Relaxed crystal structures

CuAl4As3Te2 (I-4m2), relaxed in r2SCAN:
{"group": "I-4m2", "cell": {"a": 4.097, "c": 29.306}, "sites": [["Cu", "2a", 0, 0, 0], ["Te", "4f", 0, 0.5, 0.0517], ["Al", "4e", 0, 0, 0.3924], ["As", "4f", 0, 0.5, 0.6549], ["Al", "4e", 0, 0, 0.2025], ["As", "2c", 0, 0.5, 0.25]]}

CuAl4As3TeSe (Imm2), relaxed in r2SCAN:
{"group": "Imm2", "cell": {"a": 4.054, "b": 4.025, "c": 28.762}, "sites": [["Cu", "2a", 0, 0, 0], ["Te", "2b", 0, 0.5, 0.0546], ["Al", "2a", 0, 0, 0.6119], ["As", "2b", 0, 0.5, 0.6611], ["Al", "2a", 0, 0, 0.21], ["As", "2b", 0, 0.5, 0.2594], ["Al", "2a", 0, 0, 0.8082], ["As", "2b", 0, 0.5, 0.8575], ["Al", "2a", 0, 0, 0.4057], ["Se", "2b", 0, 0.5, 0.4541]]}

CuAl3Sb2Te2 (P-4m2), relaxed in r2SCAN:
{"group": "P-4m2", "cell": {"a": 4.319, "c": 12.194}, "sites": [["Cu", "1a", 0, 0, 0], ["Te", "2g", 0, 0.5, 0.1164], ["Al", "2f", 0.5, 0.5, 0.2454], ["Sb", "2g", 0, 0.5, 0.6279], ["Al", "1d", 0, 0, 0.5]]}

CuAl3As2Te2 (P-4m2), relaxed in r2SCAN:
{"group": "P-4m2", "cell": {"a": 4.119, "c": 11.804}, "sites": [["Cu", "1a", 0, 0, 0], ["Te", "2g", 0, 0.5, 0.1274], ["Al", "2f", 0.5, 0.5, 0.2655], ["As", "2g", 0, 0.5, 0.6174], ["Al", "1d", 0, 0, 0.5]]}

CuAl3Sb2Te2 (P-4m2), relaxed in r2SCAN:
{"group": "P-4m2", "cell": {"a": 4.315, "c": 24.423}, "sites": [["Al", "1a", 0, 0, 0], ["Te", "2g", 0, 0.5, 0.0639], ["Cu", "2f", 0.5, 0.5, 0.122], ["Te", "2g", 0, 0.5, 0.8197], ["Al", "2e", 0, 0, 0.2448], ["Sb", "2g", 0, 0.5, 0.3082], ["Al", "2f", 0.5, 0.5, 0.3721], ["Sb", "2g", 0, 0.5, 0.5639], ["Al", "1d", 0, 0, 0.5]]}

CuAl3Sb2Te2 (Pmc21), relaxed in r2SCAN:
{"group": "Pmc2_1", "cell": {"a": 4.297, "b": 14.904, "c": 7.102}, "sites": [["Cu", "2a", 0, 0.0853, 0.003], ["Al", "2b", 0.5, 0.1646, 0.4986], ["Al", "2b", 0.5, 0.3286, -0.0196], ["Al", "2a", 0, 0.4163, 0.4815], ["Te", "2a", 0, 0.0779, 0.3683], ["Te", "2b", 0.5, 0.1593, 0.872], ["Sb", "2b", 0.5, 0.3298, 0.3568], ["Sb", "2a", 0, 0.4149, 0.8567]]}
